Relaxed structures: In0.6875Ga0.3125As0.8125Sb0.1875/In0.4375Al0.5625As0.8125Sb0.1875 on InP(001)

Each layer is strained to the substrate's lattice, and an alloy is one quasirandom cell.

Bulk In0.6875Ga0.3125As0.8125Sb0.1875, strained in its (001) plane (13 As, 5 Ga, 11 In and 3 Sb atoms), relaxed in r2SCAN+rVV10:
32
Lattice="8.3226 0 0 0 8.3226 0 0 0 12.3748" pbc="T T T"
In 0.086 8.293 0.6
In 4.04 0.078 0.693
Ga 0.048 4.164 0.708
In 4.149 4.111 0.816
As 6.389 4.146 2.231
As 1.958 4.162 2.248
As 2.038 0.005 2.319
Sb 6.251 0.015 2.29
In 2.046 6.223 3.842
In 2.032 2.103 3.862
In 6.293 6.154 3.947
In 6.304 2.168 3.973
As 4.131 2.131 5.436
As 4.125 6.192 5.411
As 0.058 6.313 5.535
As 0.05 2.013 5.558
Ga 0.104 0.002 6.962
In 0.033 4.163 7.037
In 4.05 8.309 6.954
In 4.12 4.178 7.064
Sb 6.345 8.251 8.508
As 1.964 0.015 8.592
As 6.256 4.226 8.569
As 2.057 4.144 8.655
Ga 2.027 2.103 10.039
Ga 6.376 6.148 10.044
Ga 1.97 6.223 9.962
In 6.255 2.157 10.142
Sb 4.149 6.225 11.41
As 4.015 2.124 11.49
As 0.038 6.108 11.506
As 0.114 2.194 11.594

Bulk In0.4375Al0.5625As0.8125Sb0.1875, strained in its (001) plane (9 Al, 13 As, 7 In and 3 Sb atoms), relaxed in r2SCAN+rVV10:
32
Lattice="8.3226 0 0 0 8.3226 0 0 0 11.9518" pbc="T T T"
In 4.211 4.187 0.603
In 8.251 4.212 0.633
Al 4.168 8.289 0.718
In 8.321 8.272 0.757
As 2.215 8.235 2.213
As 6.115 8.238 2.193
Sb 2.087 4.224 2.329
As 6.213 4.233 2.286
Al 6.114 6.277 3.667
In 6.204 2.031 3.754
Al 2.236 6.369 3.782
In 2.12 1.948 3.879
Sb 8.31 6.38 5.134
As 8.284 1.941 5.349
As 4.202 6.286 5.264
As 4.208 2.062 5.458
In 8.256 4.137 6.749
Al 4.238 4.214 6.68
Al 4.175 8.293 6.772
Al 8.322 0.033 6.855
As 6.227 8.224 8.138
As 2.103 0.003 8.214
As 6.118 4.265 8.248
Sb 2.196 4.156 8.329
Al 6.204 6.296 9.645
In 6.194 2.035 9.657
Al 2.102 6.375 9.734
Al 2.115 1.943 9.764
As 8.287 6.289 10.985
As 0.06 2.04 11.121
As 4.184 6.389 11.095
As 4.091 1.933 11.22

A superlattice of the two layers (12 Al, 39 As, 6 Ga, 30 In and 9 Sb atoms), relaxed in r2SCAN:
96
Lattice="8.3226 0 0 0 8.3226 0 0 0 36.4899" pbc="T T T"
In 4.115 8.278 0.696
In 0.042 0.057 0.819
Ga 8.314 4.127 0.827
In 4.193 4.203 0.821
As 1.988 4.158 2.256
As 6.359 4.166 2.341
As 2.117 0.002 2.351
Sb 6.198 8.307 2.45
In 2.095 2.108 3.884
In 2.049 6.213 3.863
In 6.255 2.179 4.052
In 6.304 6.133 4.079
As 0.068 2.005 5.544
As 4.12 2.136 5.534
As 4.102 6.182 5.47
As 0.095 6.304 5.59
Ga 0.117 0.012 6.977
In 0.042 4.135 7.05
In 4.047 8.295 7.006
In 4.114 4.188 7.129
Sb 6.363 8.241 8.526
As 1.955 0.012 8.617
As 6.271 4.218 8.59
As 2.043 4.136 8.681
Ga 2.023 2.098 10.045
Ga 1.964 6.216 9.967
Ga 6.395 6.138 10.06
In 6.265 2.146 10.155
Sb 4.148 6.229 11.394
As 4.01 2.112 11.468
As 0.054 6.091 11.52
As 0.125 2.198 11.603
In 0.105 8.286 12.948
In 4.006 0.08 13.048
In 4.128 4.101 13.145
Ga 0.061 4.157 13.103
Sb 6.248 0.017 14.579
As 1.989 4.147 14.642
As 6.353 4.121 14.551
As 2.024 8.318 14.694
In 2.085 6.221 16.224
In 6.238 6.153 16.199
In 2.041 2.081 16.253
In 6.298 2.143 16.274
As 4.173 1.983 17.792
As 8.309 6.232 17.759
As 4.174 6.298 17.796
As 0.005 2.083 17.88
Al 4.174 8.306 19.23
In 4.212 4.135 19.264
In 8.236 4.206 19.365
In 0.002 8.268 19.384
As 6.089 8.238 20.765
As 2.247 8.253 20.775
Sb 2.104 4.208 20.986
As 6.185 4.232 20.959
Al 6.096 6.3 22.27
In 6.196 2.008 22.359
Al 2.255 6.395 22.357
In 2.129 1.922 22.492
Sb 8.318 6.401 23.692
As 8.283 1.941 23.934
As 4.195 6.302 23.857
As 4.21 2.061 24.057
Al 4.236 4.222 25.251
In 8.263 4.155 25.305
Al 4.171 8.3 25.349
Al 0.002 0.036 25.422
As 6.227 8.227 26.681
As 2.103 0.009 26.764
As 6.12 4.273 26.802
Sb 2.198 4.163 26.894
In 6.191 2.031 28.189
Al 6.197 6.312 28.18
Al 2.12 1.938 28.308
Al 2.11 6.393 28.276
As 8.284 6.316 29.485
As 0.058 2.032 29.631
As 4.189 6.426 29.632
As 4.095 1.911 29.759
In 4.217 4.195 31.019
In 8.24 4.225 31.035
In 8.309 8.275 31.222
Al 4.171 8.293 31.254
Sb 2.077 4.261 32.694
As 6.219 4.251 32.678
As 2.171 8.242 32.71
As 6.149 8.256 32.715
Al 6.149 6.236 34.113
In 6.249 2.111 34.204
Al 2.182 6.333 34.227
In 2.067 2.029 34.274
As 4.191 6.214 35.594
Sb 8.302 6.179 35.664
As 4.177 2.107 35.767
As 8.303 2.177 35.833
